Relaxed crystal structures

Eu2O2Br (I4/mmm), relaxed in r2SCAN:
{"group": "I4/mmm", "cell": {"a": 4.04, "c": 12.929}, "sites": [["Br", "2a", 0, 0, 0], ["Eu", "4e", 0, 0, 0.3346], ["O", "4d", 0, 0.5, 0.25]]}

Eu2O2I (I4/mmm), relaxed in r2SCAN:
{"group": "I4/mmm", "cell": {"a": 4.114, "c": 13.441}, "sites": [["I", "2a", 0, 0, 0], ["Eu", "4e", 0, 0, 0.3288], ["O", "4d", 0, 0.5, 0.25]]}

EuCo2P2 (I4/mmm), relaxed in PBE:
{"group": "I4/mmm", "cell": {"a": 3.724, "c": 11.139}, "sites": [["Eu", "2a", 0, 0, 0], ["P", "4e", 0, 0, 0.357], ["Co", "4d", 0, 0.5, 0.25]]}

EuIr2B2 (I4/mmm), relaxed in PBE:
{"group": "I4/mmm", "cell": {"a": 3.902, "c": 10.187}, "sites": [["Eu", "2a", 0, 0, 0], ["B", "4e", 0, 0, 0.3359], ["Ir", "4d", 0, 0.5, 0.25]]}

EuOs2Si2 (I4/mmm), relaxed in r2SCAN:
{"group": "I4/mmm", "cell": {"a": 4.191, "c": 9.906}, "sites": [["Eu", "2a", 0, 0, 0], ["Si", "4e", 0, 0, 0.3652], ["Os", "4d", 0, 0.5, 0.25]]}

Eu2BiO2 (I4/mmm), relaxed in r2SCAN:
{"group": "I4/mmm", "cell": {"a": 3.924, "c": 14.715}, "sites": [["Bi", "2a", 0, 0, 0], ["Eu", "4e", 0, 0, 0.328], ["O", "4d", 0, 0.5, 0.25]]}
